Relaxed structures from a DFT study of N2O adsorbed on hydroxylated monoclinic HfO2(-111), with 2.3 terminal OH and 2.3 bridging OH per nm²

They can include metastable forms and reference structures, such as a clean host or a free molecule. Learned potentials proposed many of the starting structures, and made any amorphous part.

A slab (H12Hf36N2O79), relaxed in r2SCAN+rVV10 with the first 45 atoms held:
129
Lattice="11.8704 0 0 -4.9449 11.0328 0 0 0 28" pbc="T T F"
H 5.751 0.775 5.004
H 0.148 4.439 5
H 6.411 8.122 5.001
O 6.536 0.742 5.556
O 0.933 4.409 5.553
O 7.196 8.091 5.554
H 7.313 2.317 5.789
H 1.708 5.995 5.787
H -3.897 9.674 5.787
O 7.827 3.063 6.194
O 2.221 6.74 6.193
O -3.384 10.418 6.194
O 10.59 0.437 6.717
O 4.985 4.115 6.717
O -0.62 7.793 6.717
O 4.18 0.523 6.891
O -1.425 4.201 6.891
O 4.84 7.878 6.891
O 1.743 1.992 7.309
Hf 9.5 2.307 7.263
O 8.008 5.67 7.308
Hf 3.895 5.984 7.263
O 2.403 9.348 7.307
Hf -1.71 9.662 7.263
Hf 6.26 0.164 7.485
O 8.253 0.694 7.528
Hf 3.756 2.563 7.468
Hf 0.655 3.841 7.484
O 2.648 4.372 7.528
Hf -1.849 6.241 7.467
Hf 6.92 7.519 7.484
O -2.957 8.05 7.527
Hf 4.416 9.918 7.467
Hf 0.508 0.409 7.787
Hf 6.774 4.087 7.787
Hf 1.168 7.764 7.787
O 5.817 2.115 8.188
O 0.213 5.793 8.187
O 6.478 9.47 8.187
O -0.555 2.245 8.378
O 5.71 5.923 8.378
O 0.104 9.6 8.378
O 8.502 3.201 8.729
O 2.897 6.879 8.728
O -2.708 10.556 8.728
O 3.701 2.767 9.435
O -1.907 6.445 9.434
O 4.36 10.126 9.438
O 6.618 0.148 9.792
O 1.008 3.825 9.784
O 7.271 7.506 9.789
O 0.205 0.299 9.94
O 6.471 3.976 9.94
O 0.865 7.655 9.938
Hf 5.494 1.976 10.297
Hf -0.114 5.654 10.295
Hf 6.144 9.338 10.306
Hf -0.267 2.277 10.545
Hf 5.998 5.956 10.545
Hf 0.394 9.633 10.546
O 4.226 0.414 10.613
O -1.382 4.091 10.613
O 4.883 7.767 10.618
O 9.627 1.682 10.686
O 4.021 5.358 10.676
O -1.585 9.037 10.677
Hf -2.697 10.85 10.75
Hf 8.511 3.495 10.752
Hf 2.905 7.17 10.752
Hf 8.37 0.113 11.002
Hf 2.756 3.796 10.984
Hf -2.851 7.474 10.983
O 1.773 1.795 11.352
O 8.034 5.474 11.353
O 2.429 9.147 11.359
O 7.239 1.949 11.511
O 1.628 5.625 11.501
O -3.974 9.306 11.507
O 4.551 3.006 11.849
O -1.057 6.683 11.847
O 5.206 10.349 11.87
O -0.267 2.554 12.572
O 5.988 6.219 12.578
O 0.378 9.895 12.576
O 8.799 3.538 12.918
O 3.193 7.187 12.915
O -2.397 10.883 12.917
O 2.428 3.661 13.084
O -3.183 7.338 13.083
O 3.083 11.009 13.102
Hf 1.475 1.684 13.503
Hf 7.735 5.363 13.511
Hf 2.125 9.029 13.51
O 5.595 1.395 13.75
O -0.009 5.072 13.745
Hf 7.59 1.932 13.803
Hf 4.494 3.213 13.813
Hf 1.984 5.601 13.807
Hf -1.111 6.89 13.809
O 6.256 8.752 13.776
Hf -3.618 9.287 13.789
Hf 5.14 10.562 13.862
O 0.25 0.102 13.97
Hf -1.262 3.474 14.026
O 6.507 3.777 14.008
Hf 5 7.144 14.038
O 0.9 7.447 14.008
Hf -0.597 10.824 14.039
O 9.661 1.591 14.382
O 4.06 5.246 14.413
O -1.548 8.922 14.401
O 3.26 1.665 14.576
O -2.343 5.347 14.574
O 3.903 8.986 14.563
O 0.403 2.697 15.108
O 6.685 6.395 15.105
O 1.076 10.066 15.1
H 0.922 3.445 15.508
H 7.197 7.14 15.505
H 1.596 10.814 15.498
O 7.319 1.327 15.729
O 1.699 5.001 15.732
O -3.881 8.748 15.745
H -3.058 8.682 16.236
H 8.113 1.269 16.267
H 2.488 4.962 16.279
N 5.662 10.68 16.369
N 6.615 10.969 16.894
O 0.671 0.236 17.449

A slab (H12Hf36N2O79), relaxed in r2SCAN+rVV10 with the first 45 atoms held:
129
Lattice="11.8704 0 0 -4.9449 11.0328 0 0 0 28" pbc="T T F"
H 5.751 0.775 5.004
H 0.148 4.439 5
H 6.411 8.122 5.001
O 6.536 0.742 5.556
O 0.933 4.409 5.553
O 7.196 8.091 5.554
H 7.313 2.317 5.789
H 1.708 5.995 5.787
H -3.897 9.674 5.787
O 7.827 3.063 6.194
O 2.221 6.74 6.193
O -3.384 10.418 6.194
O 10.59 0.437 6.717
O 4.985 4.115 6.717
O -0.62 7.793 6.717
O 4.18 0.523 6.891
O -1.425 4.201 6.891
O 4.84 7.878 6.891
O 1.743 1.992 7.309
Hf 9.5 2.307 7.263
O 8.008 5.67 7.308
Hf 3.895 5.984 7.263
O 2.403 9.348 7.307
Hf -1.71 9.662 7.263
Hf 6.26 0.164 7.485
O 8.253 0.694 7.528
Hf 3.756 2.563 7.468
Hf 0.655 3.841 7.484
O 2.648 4.372 7.528
Hf -1.849 6.241 7.467
Hf 6.92 7.519 7.484
O -2.957 8.05 7.527
Hf 4.416 9.918 7.467
Hf 0.508 0.409 7.787
Hf 6.774 4.087 7.787
Hf 1.168 7.764 7.787
O 5.817 2.115 8.188
O 0.213 5.793 8.187
O 6.478 9.47 8.187
O -0.555 2.245 8.378
O 5.71 5.923 8.378
O 0.104 9.6 8.378
O 8.502 3.201 8.729
O 2.897 6.879 8.728
O -2.708 10.556 8.728
O 3.698 2.769 9.435
O -1.906 6.448 9.437
O 4.361 10.122 9.434
O 6.614 0.147 9.784
O 1.007 3.828 9.788
O 7.277 7.503 9.791
O 0.206 0.298 9.939
O 6.47 3.978 9.938
O 0.865 7.654 9.941
Hf 5.49 1.977 10.295
Hf -0.12 5.659 10.304
Hf 6.154 9.331 10.296
Hf -0.267 2.278 10.543
Hf 5.998 5.956 10.546
Hf 0.393 9.632 10.546
O 4.223 0.414 10.611
O -1.382 4.089 10.616
O 4.885 7.769 10.613
O 9.627 1.68 10.678
O 4.019 5.36 10.678
O -1.582 9.036 10.686
Hf 8.51 3.493 10.752
Hf 2.906 7.172 10.752
Hf -2.698 10.85 10.751
Hf 8.361 0.119 10.984
Hf 2.754 3.797 10.986
Hf -2.842 7.468 10.998
O 1.77 1.796 11.353
O 8.034 5.47 11.359
O 2.433 9.15 11.354
O 7.234 1.948 11.5
O 1.629 5.628 11.51
O -3.971 9.304 11.509
O 4.547 3.007 11.848
O 5.212 10.359 11.848
O -1.059 6.667 11.866
O -0.275 2.544 12.576
O 5.984 6.217 12.577
O 0.391 9.911 12.571
O 8.8 3.512 12.916
O 3.207 7.203 12.919
O -2.408 10.89 12.919
O 2.421 3.663 13.087
O -3.18 7.334 13.099
O 3.09 11.018 13.083
Hf 1.474 1.683 13.509
Hf 7.731 5.354 13.509
Hf 2.133 9.041 13.506
O 5.597 1.399 13.744
Hf 7.589 1.926 13.806
Hf 4.493 3.215 13.811
O -0.013 5.074 13.798
Hf 1.983 5.611 13.802
O 6.257 8.749 13.751
Hf -3.618 9.287 13.802
Hf 5.155 10.566 13.811
Hf -1.118 6.898 13.851
O 0.242 0.098 14.002
Hf -1.265 3.457 14.035
O 6.505 3.773 14.005
Hf 5.007 7.147 14.039
O 0.905 7.459 13.96
Hf -0.597 10.829 14.032
O 9.667 1.567 14.412
O 4.056 5.247 14.409
O -1.546 8.943 14.388
O 3.264 1.668 14.574
O -2.362 5.313 14.57
O 3.923 9.021 14.574
O 0.422 2.705 15.101
O 6.684 6.39 15.102
O 1.077 10.067 15.097
H 0.939 3.445 15.506
H 7.203 7.14 15.496
H 1.593 10.813 15.502
O 7.307 1.339 15.733
O -3.885 8.685 15.73
O 1.716 5.059 15.752
H 8.096 1.301 16.28
H 2.53 5.005 16.26
H -3.085 8.646 16.261
O -0.741 6.842 16.351
N -0.847 5.785 16.884
N -0.956 4.793 17.39

A slab (H12Hf36N2O79), relaxed in r2SCAN+rVV10 with the first 45 atoms held:
129
Lattice="11.8704 0 0 -4.9449 11.0328 0 0 0 28" pbc="T T F"
H 5.751 0.775 5.004
H 0.148 4.439 5
H 6.411 8.122 5.001
O 6.536 0.742 5.556
O 0.933 4.409 5.553
O 7.196 8.091 5.554
H 7.313 2.317 5.789
H 1.708 5.995 5.787
H -3.897 9.674 5.787
O 7.827 3.063 6.194
O 2.221 6.74 6.193
O -3.384 10.418 6.194
O 10.59 0.437 6.717
O 4.985 4.115 6.717
O -0.62 7.793 6.717
O 4.18 0.523 6.891
O -1.425 4.201 6.891
O 4.84 7.878 6.891
O 1.743 1.992 7.309
Hf 9.5 2.307 7.263
O 8.008 5.67 7.308
Hf 3.895 5.984 7.263
O 2.403 9.348 7.307
Hf -1.71 9.662 7.263
Hf 6.26 0.164 7.485
O 8.253 0.694 7.528
Hf 3.756 2.563 7.468
Hf 0.655 3.841 7.484
O 2.648 4.372 7.528
Hf -1.849 6.241 7.467
Hf 6.92 7.519 7.484
O -2.957 8.05 7.527
Hf 4.416 9.918 7.467
Hf 0.508 0.409 7.787
Hf 6.774 4.087 7.787
Hf 1.168 7.764 7.787
O 5.817 2.115 8.188
O 0.213 5.793 8.187
O 6.478 9.47 8.187
O -0.555 2.245 8.378
O 5.71 5.923 8.378
O 0.104 9.6 8.378
O 8.502 3.201 8.729
O 2.897 6.879 8.728
O -2.708 10.556 8.728
O 3.698 2.768 9.434
O -1.906 6.449 9.438
O 4.361 10.122 9.434
O 6.613 0.147 9.784
O 1.006 3.829 9.789
O 7.278 7.503 9.792
O 0.206 0.298 9.94
O 6.47 3.977 9.939
O 0.865 7.654 9.94
Hf 5.491 1.976 10.295
Hf -0.121 5.66 10.307
Hf 6.154 9.331 10.297
Hf -0.268 2.279 10.546
Hf 6 5.956 10.546
Hf 0.393 9.632 10.545
O 4.223 0.414 10.613
O -1.383 4.09 10.618
O 4.886 7.769 10.613
O 9.626 1.68 10.676
O 4.02 5.359 10.677
Hf 2.908 7.173 10.75
O -1.583 9.037 10.686
Hf 8.51 3.493 10.753
Hf -2.699 10.851 10.751
Hf 8.362 0.118 10.983
Hf 2.754 3.796 10.983
Hf -2.841 7.468 11.002
O 1.768 1.797 11.353
O 8.034 5.469 11.36
O 2.433 9.15 11.352
O 7.233 1.947 11.501
O 1.632 5.629 11.507
O -3.971 9.304 11.511
O 4.548 3.005 11.847
O 5.212 10.361 11.849
O -1.059 6.671 11.87
O -0.277 2.542 12.578
O 5.983 6.217 12.576
O 0.393 9.91 12.571
O 8.798 3.51 12.915
O 3.208 7.205 12.917
O -2.411 10.894 12.918
O 2.422 3.66 13.083
O -3.182 7.332 13.102
O 3.088 11.016 13.083
Hf 1.47 1.686 13.51
Hf 7.73 5.351 13.51
Hf 2.135 9.04 13.503
O 5.597 1.394 13.745
O 6.255 8.75 13.749
Hf 7.589 1.923 13.807
Hf 4.494 3.212 13.809
O -0.009 5.074 13.776
Hf 1.987 5.609 13.789
Hf -3.62 9.288 13.802
Hf 5.154 10.568 13.812
Hf -1.125 6.885 13.863
O 0.241 0.099 14.007
Hf -1.265 3.467 14.038
O 6.505 3.769 14.008
Hf 5.008 7.147 14.039
O 0.911 7.458 13.97
Hf -0.602 10.829 14.026
O 9.665 1.568 14.413
O 4.058 5.244 14.401
O -1.55 8.947 14.382
O 3.262 1.669 14.574
O -2.362 5.309 14.563
O 3.921 9.021 14.576
O 0.42 2.717 15.105
O 6.681 6.388 15.101
O 1.063 10.053 15.107
H 0.932 3.462 15.505
H 7.201 7.137 15.498
H 1.582 10.8 15.508
O 7.304 1.322 15.732
O 1.724 5.069 15.745
O -3.893 8.683 15.729
H 2.547 5.003 16.237
H 8.093 1.282 16.278
H -3.1 8.627 16.267
N -0.601 7.003 16.368
N 0.353 7.292 16.892
O 1.334 7.591 17.447
